Relaxed surfaces of BaSrCu4O4 (I-4m2)

Miller indices refer to the conventional cell with roughly a = 5.6 Å, c = 9.9 Å. A slab's termination, or an adsorbate's site, needn't be the most stable one. Unless it was free, the lattice is the bulk crystal's, which may come from another functional.

A (100) slab (4 Ba, 16 Cu, 16 O and 4 Sr atoms), relaxed in r2SCAN:
40
Lattice="5.6137 0 0 0 9.8937 0 0 0 26.986" pbc="T T F"
Cu 0 4.256 8.898
Ba 0 9.775 9.071
O 2.807 0.187 9.191
O 2.807 5.002 9.341
Cu 1.398 6.14 9.274
Cu 4.216 6.14 9.274
O 0 2.474 9.394
Sr 2.807 2.523 9.47
O 0 7.263 9.528
Cu 2.807 8.868 10.538
Cu 0 3.334 11.102
O 2.807 7.568 11.857
Cu 1.411 1.129 12.009
Cu 4.203 1.129 12.009
O 0 9.841 11.956
O 2.807 2.332 12.088
Sr 0 7.384 12.066
O 0 4.839 12.238
Ba 2.807 4.979 12.173
Cu 2.807 8.736 13.257
Cu 0 3.789 13.729
O 2.807 9.786 14.748
Ba 0 0.032 14.813
Sr 2.807 2.437 14.92
O 0 7.279 14.898
O 2.807 4.894 15.03
Cu 1.396 6.076 14.977
Cu 4.218 6.076 14.977
O 0 2.622 15.129
Cu 2.807 8.281 15.884
Cu 0 3.922 16.448
O 2.807 2.316 17.458
Sr 0 7.47 17.516
O 0 0.055 17.645
O 2.807 7.421 17.592
Cu 1.409 1.194 17.712
Cu 4.205 1.194 17.712
O 0 5.134 17.794
Ba 2.807 4.828 17.915
Cu 2.807 9.203 18.088

A (100) slab (4 Ba, 16 Cu, 16 O and 4 Sr atoms), relaxed in r2SCAN with the first 20 atoms held:
40
Lattice="5.6137 0 0 0 9.8937 0 0 0 25.6448" pbc="T T F"
Cu 1.424 1.137 10.707
Cu 4.19 1.137 10.707
O 2.807 2.329 10.707
Ba 2.807 4.947 10.707
O 0 4.967 10.707
Sr 0 7.42 10.707
O 2.807 7.564 10.707
O 0 9.873 10.707
Cu 0 3.81 12.131
Cu 2.807 8.757 12.09
Ba 0 0 13.514
O 2.807 0.02 13.514
Sr 2.807 2.473 13.514
O 0 2.617 13.514
O 2.807 4.926 13.514
Cu 1.383 6.084 13.514
Cu 4.231 6.084 13.514
O 0 7.276 13.514
Cu 0 3.81 14.896
Cu 2.807 8.757 14.938
Ba 0 9.78 7.736
O 2.807 0.122 7.979
O 2.807 4.947 8.002
Cu 1.391 6.075 7.993
Cu 4.223 6.075 7.993
O 0 2.364 8.129
Sr 2.807 2.496 8.053
O 0 7.212 8.235
Cu 0 3.664 9.362
Cu 2.807 8.856 9.36
Sr 0 7.415 16.132
O 2.807 2.261 16.274
Ba 2.807 4.848 16.373
O 2.807 7.506 16.364
O 0 4.898 16.471
O 0 9.841 16.516
Cu 1.393 1.139 16.598
Cu 4.221 1.139 16.598
Cu 0 3.091 17.108
Cu 2.807 9.161 17.249

A (103) slab (8 Ba, 32 Cu, 32 O and 8 Sr atoms), relaxed in r2SCAN with the first 34 atoms held:
80
Lattice="10.1615 0 0 3.1013 10.7907 0 0 0 27.1741" pbc="T T F"
Sr 7.489 3.689 11.734
Sr 9.04 9.084 11.734
O 6.784 0.971 11.858
O 8.334 6.366 11.858
Cu 3.344 0.478 12.003
Cu 4.13 3.215 12.003
Cu 4.894 5.873 12.003
Cu 5.681 8.611 12.003
Cu 8.51 0.475 12.186
Cu 10.061 5.87 12.186
Ba 0.858 2.674 12.445
Ba 2.408 8.069 12.445
O 1.643 5.369 12.463
O 3.193 10.764 12.463
O 5.093 4.377 13.032
O 6.644 9.773 13.032
Cu 6.219 1.133 13.587
Cu 7.769 6.529 13.587
O 8.683 3.345 13.849
O 10.234 8.741 13.849
Sr 2.837 5.026 14.578
Sr 4.388 10.421 14.578
O 2.132 2.308 14.702
O 3.682 7.703 14.702
Cu 8.853 1.815 14.847
Cu 9.64 4.552 14.847
Cu 10.404 7.21 14.847
Cu 11.191 9.948 14.847
Cu 3.858 1.812 15.03
Cu 5.409 7.207 15.03
O 5.602 1.311 15.306
Ba 6.367 4.011 15.289
O 7.152 6.706 15.306
Ba 7.918 9.406 15.289
O 9.364 6.085 8.444
O 7.859 0.632 8.507
Cu 9.294 9.001 8.637
Sr 3.595 7.706 8.932
Sr 2.014 2.54 8.982
O 2.889 4.955 9.027
O 4.365 10.129 9.019
Cu 10.581 7.124 9.219
Cu 9.045 1.69 9.338
Cu 9.799 4.571 9.3
Cu 6.112 9.875 9.326
Cu 11.406 9.872 9.257
Cu 4.594 4.524 9.449
Ba 5.726 1.431 9.482
Ba 7.171 6.557 9.51
O 7.861 9.559 9.635
O 6.303 4.068 9.75
O 11.752 8.254 10.038
O 10.109 2.961 10.082
Cu 2.289 5.183 10.747
Cu 3.815 10.517 10.726
O 3.19 1.999 10.975
O 4.754 7.393 10.983
O 10.709 5.683 15.839
O 9.057 0.321 15.907
Cu 1.5 2.517 16.405
Cu 2.996 7.967 16.378
O 3.766 4.72 16.795
O 5.311 10.223 16.802
Sr 6.765 1.286 17.43
O 7.587 3.613 17.433
Sr 7.998 6.213 17.542
Cu 3.376 0.58 17.636
Cu 4.077 3.092 17.584
Cu 4.821 5.995 17.577
O 8.963 8.465 17.625
Cu 9.298 3.202 17.695
Cu 5.635 8.619 17.653
Cu 10.735 8.529 17.786
O 12.494 8.306 18.044
O 0.841 2.769 18.085
Ba 1.692 5.377 18.122
Ba 3.247 10.788 18.185
O 4.633 1.575 18.424
O 5.99 7.049 18.439
Cu 7.794 9.621 18.414
